Relaxed crystal structures

ZnO (Fm-3m), relaxed in r2SCAN+rVV10:
{"group": "Fm-3m", "cell": {"a": 4.254}, "sites": [["Zn", "4a", 0, 0, 0], ["O", "4b", 0.5, 0.5, 0.5]]}
